Relaxed structures from a DFT study of a neutral In atom on Si's site in clean Si(001)-2×1, with its top two layers of Ge

They can include metastable forms and reference structures, such as a clean host or a free molecule. Learned potentials proposed many of the starting structures, and made any amorphous part.

A slab (Ge32H32InSi191, net moment 1 μB), relaxed in r2SCAN+rVV10 with the first 64 atoms held:
256
Lattice="15.3748 0 0 0 15.3748 0 0 0 32.5" pbc="T T F"
H 1.133 1.922 6
H 2.711 1.922 6
H 4.977 1.922 6
H 6.554 1.922 6
H 8.82 1.922 6
H 10.398 1.922 6
H 12.664 1.922 6
H 14.242 1.922 6
H 1.133 5.766 6
H 2.711 5.766 6
H 4.977 5.766 6
H 6.554 5.766 6
H 8.82 5.766 6
H 10.398 5.766 6
H 12.664 5.766 6
H 14.242 5.766 6
H 1.133 9.609 6
H 2.711 9.609 6
H 4.977 9.609 6
H 6.554 9.609 6
H 8.82 9.609 6
H 10.398 9.609 6
H 12.664 9.609 6
H 14.242 9.609 6
H 1.133 13.453 6
H 2.711 13.453 6
H 4.977 13.453 6
H 6.554 13.453 6
H 8.82 13.453 6
H 10.398 13.453 6
H 12.664 13.453 6
H 14.242 13.453 6
Si 0 1.922 6.968
Si 3.844 1.922 6.968
Si 7.687 1.922 6.968
Si 11.531 1.922 6.968
Si 0 5.766 6.968
Si 3.844 5.766 6.968
Si 7.687 5.766 6.968
Si 11.531 5.766 6.968
Si 0 9.609 6.968
Si 3.844 9.609 6.968
Si 7.687 9.609 6.968
Si 11.531 9.609 6.968
Si 0 13.453 6.968
Si 3.844 13.453 6.968
Si 7.687 13.453 6.968
Si 11.531 13.453 6.968
Si 0 0 8.327
Si 3.844 0 8.327
Si 7.687 0 8.327
Si 11.531 0 8.327
Si 0 3.844 8.327
Si 3.844 3.844 8.327
Si 7.687 3.844 8.327
Si 11.531 3.844 8.327
Si 0 7.687 8.327
Si 3.844 7.687 8.327
Si 7.687 7.687 8.327
Si 11.531 7.687 8.327
Si 0 11.531 8.327
Si 3.844 11.531 8.327
Si 7.687 11.531 8.327
Si 11.531 11.531 8.327
Si 5.766 0 9.688
Si 9.608 0 9.684
Si 1.922 3.843 9.682
Si 5.766 3.843 9.688
Si 9.609 3.844 9.684
Si 13.454 3.843 9.687
Si 1.921 7.687 9.682
Si 5.765 7.687 9.688
Si 9.609 7.687 9.684
Si 13.454 7.687 9.687
Si 1.92 11.535 9.679
Si 5.766 11.531 9.688
Si 9.608 11.531 9.684
Si 13.456 11.536 9.683
Si 1.92 15.371 9.679
Si 13.455 15.37 9.684
Si 1.916 1.916 11.032
Si 5.766 1.922 11.05
Si 9.608 1.921 11.041
Si 13.46 1.915 11.039
Si 1.921 5.765 11.039
Si 5.765 5.765 11.049
Si 9.61 5.765 11.041
Si 13.454 5.765 11.047
Si 1.915 9.616 11.03
Si 5.766 9.61 11.049
Si 9.608 9.61 11.04
Si 13.46 9.616 11.038
Si 1.921 13.453 11.041
Si 9.607 13.453 11.042
Si 5.765 13.453 11.05
Si 13.451 13.453 11.051
Si 0.005 1.918 12.403
Si 3.829 1.912 12.391
Si 7.692 1.926 12.41
Si 11.537 1.91 12.388
Si 0.005 5.763 12.405
Si 3.838 5.765 12.404
Si 7.692 5.765 12.405
Si 11.529 5.765 12.403
Si 0.005 9.609 12.403
Si 3.828 9.621 12.388
Si 7.692 9.603 12.409
Si 11.538 9.621 12.386
Si 0.004 13.451 12.405
Si 3.838 13.454 12.406
Si 7.691 13.453 12.408
Si 11.524 13.453 12.407
Si 3.82 3.828 13.746
Si 11.535 3.825 13.742
Si 3.821 7.706 13.74
Si 11.541 7.707 13.737
Si 3.837 0.001 13.765
Si 7.695 0.002 13.769
Si 11.523 0.001 13.765
Si 0.006 3.839 13.764
Si 7.695 3.85 13.773
Si 0.01 7.687 13.764
Si 7.698 7.681 13.771
Si 0.003 11.529 13.765
Si 3.829 11.532 13.764
Si 7.69 11.528 13.766
Si 11.518 11.53 13.765
Si 0.009 15.372 13.766
Si 1.924 -0.001 15.143
Si 5.766 0.004 15.114
Si 9.61 0.003 15.146
Si 1.918 3.843 15.142
Si 5.742 3.835 15.088
Si 9.635 3.834 15.118
Si 13.451 3.841 15.107
Si 1.925 7.685 15.141
Si 5.741 7.695 15.081
Si 9.643 7.694 15.111
Si 13.456 7.683 15.105
Si 1.915 11.53 15.142
Si 5.759 11.529 15.11
Si 9.602 11.525 15.144
Si 13.447 11.528 15.109
Si 13.454 15.372 15.108
Si 5.63 5.771 16.384
Si 9.74 5.769 16.427
Si 1.92 1.921 16.51
Si 5.764 1.929 16.468
Si 9.604 1.928 16.514
Si 13.452 1.919 16.461
Si 1.899 5.764 16.515
Si 13.478 5.762 16.465
Si 1.916 9.607 16.507
Si 5.755 9.604 16.459
Si 9.605 9.598 16.508
Si 13.449 9.604 16.458
Si 1.918 13.452 16.51
Si 5.762 13.453 16.463
Si 9.605 13.451 16.509
Si 13.449 13.45 16.462
Si 3.865 1.922 17.848
Si 11.554 1.918 17.844
Si 15.348 1.919 17.845
Si 3.829 5.757 17.841
Si 11.595 5.755 17.835
Si 15.351 5.767 17.85
Si 3.861 9.608 17.846
Si 7.653 9.623 17.845
Si 11.551 9.604 17.841
Si 15.345 9.604 17.844
Si 3.865 13.447 17.847
Si 7.659 13.448 17.849
Si 11.551 13.445 17.846
Si 15.346 13.456 17.847
Si 7.658 1.886 17.86
In 7.673 5.743 17.858
Si 15.319 0.002 19.213
Si 3.897 3.839 19.217
Si 11.576 3.834 19.21
Si 15.349 3.841 19.204
Si 3.861 7.685 19.2
Si 11.542 7.68 19.197
Si 15.315 7.689 19.214
Si 3.886 11.527 19.213
Si 7.653 11.538 19.205
Si 11.577 11.521 19.206
Si 15.344 11.528 19.198
Si 3.863 15.372 19.202
Si 7.628 15.351 19.221
Si 11.548 15.37 19.2
Si 7.661 3.691 19.339
Si 7.609 7.832 19.33
Si 1.907 0.001 20.491
Si 1.933 3.839 20.492
Si 9.646 3.781 20.54
Si 1.906 7.689 20.49
Si 9.598 7.688 20.514
Si 1.923 11.529 20.489
Si 9.615 11.501 20.483
Si 9.595 15.359 20.494
Si 13.422 -0.001 20.641
Si 13.47 3.839 20.64
Si 13.417 7.688 20.641
Si 5.776 11.521 20.648
Si 13.468 11.527 20.638
Si 5.763 3.798 20.693
Si 5.707 7.707 20.684
Si 5.731 15.366 20.651
Si 1.925 1.919 21.833
Si 9.597 5.741 21.822
Si 1.916 5.765 21.821
Si 1.917 9.61 21.829
Si 9.6 13.426 21.808
Si 1.909 13.452 21.82
Si 9.643 1.867 21.893
Si 9.626 9.608 21.865
Si 13.451 1.92 22.028
Si 5.758 5.756 22.038
Si 13.442 5.763 22.017
Si 13.443 9.61 22.025
Si 5.751 13.443 22.036
Si 13.438 13.449 22.013
Si 5.733 1.889 22.078
Si 5.735 9.624 22.07
Ge 11.457 13.341 23.344
Ge 0.052 1.777 23.367
Ge 7.736 1.754 23.389
Ge 3.764 2.03 23.412
Ge 11.522 2.068 23.442
Ge 3.776 5.626 23.374
Ge 11.464 5.651 23.359
Ge 0.046 5.892 23.357
Ge 7.74 5.885 23.371
Ge 0.046 9.466 23.365
Ge 7.734 9.462 23.379
Ge 3.76 9.757 23.402
Ge 11.495 9.777 23.409
Ge 3.765 13.311 23.373
Ge 0.038 13.578 23.354
Ge 7.743 13.58 23.353
Ge 10.584 0.022 24.239
Ge 0.962 3.836 24.214
Ge 8.659 3.823 24.211
Ge 2.841 7.683 24.219
Ge 10.565 7.711 24.213
Ge 0.952 11.525 24.219
Ge 8.671 11.522 24.21
Ge 2.814 15.352 24.24
Ge 3.317 3.845 25.079
Ge 11.02 3.883 25.071
Ge 0.478 7.675 25.057
Ge 8.199 7.674 25.067
Ge 3.301 11.546 25.091
Ge 11.035 11.578 25.072
Ge 8.2 15.342 25.081
Ge 0.45 15.355 25.064

A slab (Ge32H32InSi191, net moment 1 μB), relaxed in r2SCAN+rVV10 with the first 64 atoms held:
256
Lattice="15.3748 0 0 0 15.3748 0 0 0 32.5" pbc="T T F"
H 1.133 1.922 6
H 2.711 1.922 6
H 4.977 1.922 6
H 6.554 1.922 6
H 8.82 1.922 6
H 10.398 1.922 6
H 12.664 1.922 6
H 14.242 1.922 6
H 1.133 5.766 6
H 2.711 5.766 6
H 4.977 5.766 6
H 6.554 5.766 6
H 8.82 5.766 6
H 10.398 5.766 6
H 12.664 5.766 6
H 14.242 5.766 6
H 1.133 9.609 6
H 2.711 9.609 6
H 4.977 9.609 6
H 6.554 9.609 6
H 8.82 9.609 6
H 10.398 9.609 6
H 12.664 9.609 6
H 14.242 9.609 6
H 1.133 13.453 6
H 2.711 13.453 6
H 4.977 13.453 6
H 6.554 13.453 6
H 8.82 13.453 6
H 10.398 13.453 6
H 12.664 13.453 6
H 14.242 13.453 6
Si 0 1.922 6.968
Si 3.844 1.922 6.968
Si 7.687 1.922 6.968
Si 11.531 1.922 6.968
Si 0 5.766 6.968
Si 3.844 5.766 6.968
Si 7.687 5.766 6.968
Si 11.531 5.766 6.968
Si 0 9.609 6.968
Si 3.844 9.609 6.968
Si 7.687 9.609 6.968
Si 11.531 9.609 6.968
Si 0 13.453 6.968
Si 3.844 13.453 6.968
Si 7.687 13.453 6.968
Si 11.531 13.453 6.968
Si 0 0 8.327
Si 3.844 0 8.327
Si 7.687 0 8.327
Si 11.531 0 8.327
Si 0 3.844 8.327
Si 3.844 3.844 8.327
Si 7.687 3.844 8.327
Si 11.531 3.844 8.327
Si 0 7.687 8.327
Si 3.844 7.687 8.327
Si 7.687 7.687 8.327
Si 11.531 7.687 8.327
Si 0 11.531 8.327
Si 3.844 11.531 8.327
Si 7.687 11.531 8.327
Si 11.531 11.531 8.327
Si 1.923 0.003 9.684
Si 5.766 0.002 9.689
Si 9.612 -0.001 9.684
Si 13.454 0.001 9.689
Si 1.923 3.847 9.684
Si 5.754 3.831 9.672
Si 9.619 3.832 9.673
Si 13.452 3.847 9.69
Si 1.922 7.69 9.685
Si 5.768 7.688 9.691
Si 9.605 7.685 9.691
Si 13.452 7.689 9.692
Si 1.922 11.534 9.684
Si 5.754 11.55 9.673
Si 9.615 11.539 9.678
Si 13.452 11.531 9.691
Si 1.928 1.925 11.043
Si 9.616 1.918 11.044
Si 5.757 5.74 11.023
Si 9.619 5.742 11.027
Si 1.924 5.768 11.045
Si 1.92 9.613 11.043
Si 5.751 9.637 11.023
Si 9.613 9.621 11.037
Si 1.926 13.456 11.042
Si 9.615 13.454 11.047
Si 5.773 1.921 11.053
Si 13.459 1.924 11.051
Si 13.451 5.768 11.057
Si 13.448 9.61 11.056
Si 5.772 13.458 11.055
Si 13.458 13.455 11.052
Si 7.68 5.635 12.328
Si 7.666 9.753 12.334
Si 0.012 1.925 12.408
Si 3.846 1.925 12.407
Si 7.701 1.898 12.413
Si 11.534 1.924 12.409
Si 0.007 5.769 12.409
Si 3.845 5.766 12.405
Si 11.522 5.772 12.417
Si 0.004 9.613 12.409
Si 3.839 9.621 12.405
Si 11.521 9.608 12.42
Si 0.011 13.457 12.408
Si 3.844 13.461 12.407
Si 7.699 13.481 12.414
Si 11.533 13.456 12.41
Si 0.016 0.004 13.769
Si 3.844 0.006 13.771
Si 7.706 0.002 13.777
Si 11.532 0.004 13.771
Si 0.021 3.847 13.77
Si 3.849 3.847 13.767
Si 7.715 3.805 13.759
Si 11.539 3.846 13.77
Si 0.016 7.691 13.769
Si 3.806 7.694 13.764
In 7.741 7.682 13.78
Si 11.563 7.69 13.791
Si 0.019 11.535 13.77
Si 3.846 11.539 13.769
Si 11.536 11.536 13.772
Si 7.71 11.575 13.769
Si 1.929 0.006 15.147
Si 5.774 0.008 15.115
Si 13.462 0.005 15.115
Si 1.938 3.847 15.146
Si 5.783 3.848 15.105
Si 13.469 3.848 15.115
Si 9.628 3.854 15.148
Si 13.482 7.692 15.12
Si 1.934 11.541 15.147
Si 5.776 11.545 15.112
Si 13.467 11.537 15.117
Si 9.622 0.005 15.153
Si 1.907 7.695 15.151
Si 5.614 7.709 15.215
Si 9.627 11.531 15.151
Si 9.753 7.694 15.272
Si 1.937 1.928 16.516
Si 5.781 1.931 16.467
Si 9.631 1.931 16.516
Si 13.47 1.926 16.469
Si 1.945 5.769 16.514
Si 5.785 5.757 16.479
Si 13.477 5.767 16.473
Si 1.942 9.62 16.517
Si 5.77 9.641 16.494
Si 13.474 9.617 16.474
Si 1.936 13.461 16.517
Si 5.779 13.462 16.47
Si 9.629 13.455 16.517
Si 13.468 13.459 16.47
Si 9.674 5.751 16.556
Si 9.67 9.634 16.559
Si 7.682 1.934 17.849
Si 3.885 1.926 17.852
Si 11.577 1.925 17.858
Si 15.368 1.931 17.854
Si 11.603 5.748 17.891
Si -0.002 5.767 17.855
Si 3.879 5.765 17.868
Si 7.695 5.774 17.85
Si 3.871 9.635 17.879
Si 7.69 9.618 17.853
Si 11.599 9.639 17.892
Si 15.369 9.624 17.857
Si 3.882 13.467 17.855
Si 7.681 13.458 17.85
Si 11.575 13.462 17.859
Si 15.366 13.459 17.854
Si 3.915 0.009 19.22
Si 7.685 0.008 19.203
Si 11.606 0.006 19.222
Si 15.371 0.008 19.211
Si 3.887 3.84 19.219
Si 11.598 3.832 19.236
Si 15.348 3.847 19.223
Si 7.662 3.853 19.215
Si 0.003 7.694 19.207
Si 3.923 7.696 19.218
Si 7.69 7.695 19.208
Si 11.615 7.693 19.224
Si 7.659 11.539 19.217
Si 15.345 11.544 19.225
Si 3.881 11.556 19.228
Si 11.596 11.555 19.238
Si 1.953 0.009 20.499
Si 9.641 0.008 20.494
Si 1.93 3.847 20.504
Si 9.624 3.849 20.497
Si 1.957 7.695 20.497
Si 9.649 7.694 20.495
Si 1.924 11.548 20.511
Si 9.621 11.542 20.498
Si 5.812 0.01 20.647
Si 5.769 3.852 20.649
Si 5.816 7.696 20.649
Si 13.501 0.009 20.657
Si 13.467 3.841 20.672
Si 13.505 7.696 20.657
Si 5.767 11.543 20.652
Si 13.464 11.552 20.675
Si 1.946 1.926 21.838
Si 9.633 1.928 21.83
Si 1.948 5.772 21.833
Si 9.636 5.772 21.829
Si 1.948 9.618 21.832
Si 9.636 9.617 21.828
Si 1.941 13.469 21.845
Si 9.631 13.463 21.832
Si 5.793 1.93 22.028
Si 13.487 1.922 22.048
Si 5.792 5.774 22.029
Si 13.484 5.773 22.038
Si 5.792 9.619 22.028
Si 13.484 9.618 22.038
Si 5.792 13.464 22.031
Si 13.486 13.471 22.051
Ge 3.818 1.798 23.373
Ge 11.498 1.796 23.375
Ge 0.088 2.06 23.39
Ge 7.768 2.064 23.374
Ge 0.085 5.638 23.38
Ge 7.769 5.638 23.371
Ge 3.816 5.912 23.374
Ge 11.502 5.912 23.375
Ge 3.816 9.485 23.372
Ge 11.5 9.485 23.373
Ge 0.085 9.752 23.381
Ge 7.769 9.752 23.371
Ge 0.083 13.334 23.398
Ge 7.767 13.328 23.377
Ge 3.817 13.601 23.376
Ge 11.496 13.603 23.377
Ge 1.018 0.01 24.235
Ge 8.684 0.009 24.217
Ge 2.9 3.854 24.213
Ge 10.581 3.855 24.211
Ge 1.008 7.695 24.217
Ge 8.686 7.695 24.21
Ge 2.901 11.543 24.213
Ge 10.581 11.542 24.211
Ge 3.387 0.013 25.069
Ge 11.047 0.013 25.068
Ge 0.539 3.854 25.071
Ge 8.217 3.853 25.061
Ge 3.373 7.699 25.063
Ge 11.05 7.699 25.063
Ge 0.54 11.536 25.071
Ge 8.216 11.537 25.061

A slab (Ge32H32InSi191, net moment 1 μB), relaxed in r2SCAN+rVV10 with the first 64 atoms held:
256
Lattice="15.3748 0 0 0 15.3748 0 0 0 32.5" pbc="T T F"
H 1.133 1.922 6
H 2.711 1.922 6
H 4.977 1.922 6
H 6.554 1.922 6
H 8.82 1.922 6
H 10.398 1.922 6
H 12.664 1.922 6
H 14.242 1.922 6
H 1.133 5.766 6
H 2.711 5.766 6
H 4.977 5.766 6
H 6.554 5.766 6
H 8.82 5.766 6
H 10.398 5.766 6
H 12.664 5.766 6
H 14.242 5.766 6
H 1.133 9.609 6
H 2.711 9.609 6
H 4.977 9.609 6
H 6.554 9.609 6
H 8.82 9.609 6
H 10.398 9.609 6
H 12.664 9.609 6
H 14.242 9.609 6
H 1.133 13.453 6
H 2.711 13.453 6
H 4.977 13.453 6
H 6.554 13.453 6
H 8.82 13.453 6
H 10.398 13.453 6
H 12.664 13.453 6
H 14.242 13.453 6
Si 0 1.922 6.968
Si 3.844 1.922 6.968
Si 7.687 1.922 6.968
Si 11.531 1.922 6.968
Si 0 5.766 6.968
Si 3.844 5.766 6.968
Si 7.687 5.766 6.968
Si 11.531 5.766 6.968
Si 0 9.609 6.968
Si 3.844 9.609 6.968
Si 7.687 9.609 6.968
Si 11.531 9.609 6.968
Si 0 13.453 6.968
Si 3.844 13.453 6.968
Si 7.687 13.453 6.968
Si 11.531 13.453 6.968
Si 0 0 8.327
Si 3.844 0 8.327
Si 7.687 0 8.327
Si 11.531 0 8.327
Si 0 3.844 8.327
Si 3.844 3.844 8.327
Si 7.687 3.844 8.327
Si 11.531 3.844 8.327
Si 0 7.687 8.327
Si 3.844 7.687 8.327
Si 7.687 7.687 8.327
Si 11.531 7.687 8.327
Si 0 11.531 8.327
Si 3.844 11.531 8.327
Si 7.687 11.531 8.327
Si 11.531 11.531 8.327
Si 1.923 0.003 9.684
Si 5.765 0.002 9.689
Si 9.611 -0.001 9.684
Si 13.454 0.002 9.689
Si 1.923 3.847 9.684
Si 5.755 3.83 9.672
Si 9.619 3.832 9.673
Si 13.453 3.847 9.69
Si 1.922 7.69 9.685
Si 5.767 7.688 9.691
Si 9.605 7.685 9.691
Si 13.452 7.689 9.692
Si 1.922 11.534 9.684
Si 5.755 11.549 9.673
Si 9.616 11.539 9.678
Si 13.452 11.531 9.691
Si 1.927 1.925 11.042
Si 9.616 1.918 11.044
Si 5.757 5.74 11.024
Si 9.619 5.742 11.027
Si 1.924 5.768 11.045
Si 1.92 9.613 11.043
Si 5.751 9.636 11.024
Si 9.614 9.621 11.036
Si 1.926 13.456 11.043
Si 9.614 13.454 11.047
Si 5.773 1.921 11.054
Si 13.459 1.924 11.051
Si 13.451 5.768 11.057
Si 13.448 9.61 11.057
Si 5.772 13.458 11.055
Si 13.458 13.455 11.051
Si 7.681 5.638 12.328
Si 7.669 9.752 12.333
Si 0.012 1.926 12.408
Si 3.845 1.926 12.407
Si 7.701 1.898 12.413
Si 11.534 1.925 12.409
Si 0.007 5.77 12.409
Si 3.845 5.766 12.405
Si 11.522 5.771 12.417
Si 0.004 9.613 12.41
Si 3.838 9.621 12.406
Si 11.521 9.609 12.421
Si 0.011 13.457 12.408
Si 3.844 13.46 12.408
Si 7.699 13.482 12.415
Si 11.533 13.456 12.41
Si 0.021 0.004 13.77
Si 3.849 0.006 13.77
Si 7.711 0.003 13.778
Si 11.537 0.004 13.77
Si 0.016 3.847 13.769
Si 3.843 3.848 13.768
Si 7.709 3.806 13.758
Si 11.533 3.846 13.771
Si 0.021 7.692 13.77
Si 3.812 7.694 13.764
In 7.748 7.682 13.782
Si 11.569 7.689 13.79
Si 0.013 11.536 13.77
Si 3.84 11.54 13.77
Si 11.531 11.536 13.773
Si 7.705 11.575 13.768
Si 1.937 0.007 15.147
Si 5.779 0.009 15.116
Si 13.468 0.006 15.115
Si 1.93 3.848 15.146
Si 5.777 3.849 15.105
Si 13.463 3.849 15.115
Si 9.62 3.855 15.148
Si 13.487 7.693 15.12
Si 1.927 11.541 15.147
Si 5.771 11.546 15.112
Si 13.461 11.537 15.117
Si 9.629 0.006 15.153
Si 1.914 7.695 15.15
Si 5.62 7.71 15.214
Si 9.619 11.532 15.152
Si 9.762 7.695 15.273
Si 1.937 1.928 16.516
Si 5.781 1.932 16.467
Si 9.63 1.932 16.516
Si 13.469 1.927 16.469
Si 1.945 5.77 16.514
Si 5.781 5.759 16.48
Si 13.476 5.768 16.473
Si 1.942 9.62 16.516
Si 5.77 9.641 16.494
Si 13.473 9.618 16.474
Si 1.936 13.461 16.517
Si 5.778 13.463 16.471
Si 9.629 13.456 16.517
Si 13.468 13.459 16.47
Si 9.673 5.752 16.557
Si 9.67 9.635 16.559
Si 7.681 1.93 17.849
Si 7.692 5.78 17.85
Si 3.884 1.932 17.853
Si 11.577 1.931 17.858
Si 15.367 1.926 17.854
Si 11.602 5.743 17.89
Si 3.881 5.758 17.866
Si 15.372 5.773 17.855
Si 3.871 9.641 17.878
Si 7.689 9.614 17.853
Si 11.599 9.646 17.893
Si 15.369 9.619 17.856
Si 3.881 13.462 17.856
Si 7.68 13.463 17.851
Si 11.575 13.458 17.859
Si 15.365 13.465 17.855
Si 3.885 0.01 19.211
Si 7.656 0.009 19.215
Si 11.577 0.008 19.212
Si 15.341 0.009 19.221
Si 0 3.848 19.212
Si 3.914 3.841 19.231
Si 11.626 3.833 19.247
Si 7.688 3.853 19.204
Si 3.896 7.696 19.205
Si 7.662 7.696 19.218
Si 11.587 7.694 19.213
Si 15.349 7.696 19.217
Si -0.001 11.544 19.214
Si 7.687 11.539 19.206
Si 3.908 11.556 19.238
Si 11.625 11.558 19.249
Si 1.928 0.01 20.5
Si 9.617 0.009 20.495
Si 1.951 3.849 20.505
Si 9.646 3.849 20.496
Si 1.936 7.696 20.493
Si 9.625 7.695 20.494
Si 1.948 11.549 20.511
Si 9.644 11.542 20.498
Si 5.763 0.01 20.648
Si 5.816 3.852 20.649
Si 5.768 7.697 20.649
Si 13.452 0.01 20.657
Si 13.514 3.842 20.672
Si 13.457 7.697 20.657
Si 5.814 11.543 20.651
Si 13.513 11.553 20.674
Si 1.942 1.927 21.841
Si 9.631 1.929 21.832
Si 1.949 5.776 21.831
Si 9.636 5.772 21.827
Si 1.948 9.616 21.83
Si 9.636 9.617 21.828
Si 1.939 13.47 21.846
Si 9.63 13.463 21.832
Si 5.792 1.93 22.03
Si 5.792 5.774 22.028
Si 13.484 5.775 22.037
Si 5.792 9.619 22.029
Si 13.484 9.62 22.038
Si 5.791 13.464 22.031
Si 13.485 1.923 22.05
Si 13.486 13.472 22.051
Ge 0.085 1.792 23.395
Ge 7.766 1.796 23.376
Ge 3.815 2.067 23.373
Ge 11.498 2.068 23.376
Ge 3.816 5.64 23.371
Ge 11.5 5.642 23.372
Ge 0.086 5.915 23.379
Ge 7.77 5.911 23.37
Ge 0.086 9.484 23.378
Ge 7.77 9.484 23.37
Ge 3.815 9.754 23.371
Ge 11.501 9.757 23.374
Ge 3.815 13.329 23.375
Ge 11.496 13.333 23.375
Ge 0.082 13.61 23.402
Ge 7.766 13.6 23.377
Ge 2.905 0.011 24.222
Ge 10.575 0.014 24.217
Ge 1.006 3.856 24.215
Ge 8.685 3.854 24.211
Ge 2.9 7.697 24.213
Ge 10.582 7.7 24.21
Ge 1.004 11.545 24.216
Ge 8.685 11.541 24.21
Ge 0.547 0.016 25.09
Ge 8.211 0.011 25.068
Ge 3.37 3.854 25.062
Ge 11.049 3.857 25.063
Ge 0.538 7.7 25.07
Ge 8.217 7.697 25.06
Ge 3.369 11.54 25.062
Ge 11.049 11.544 25.062
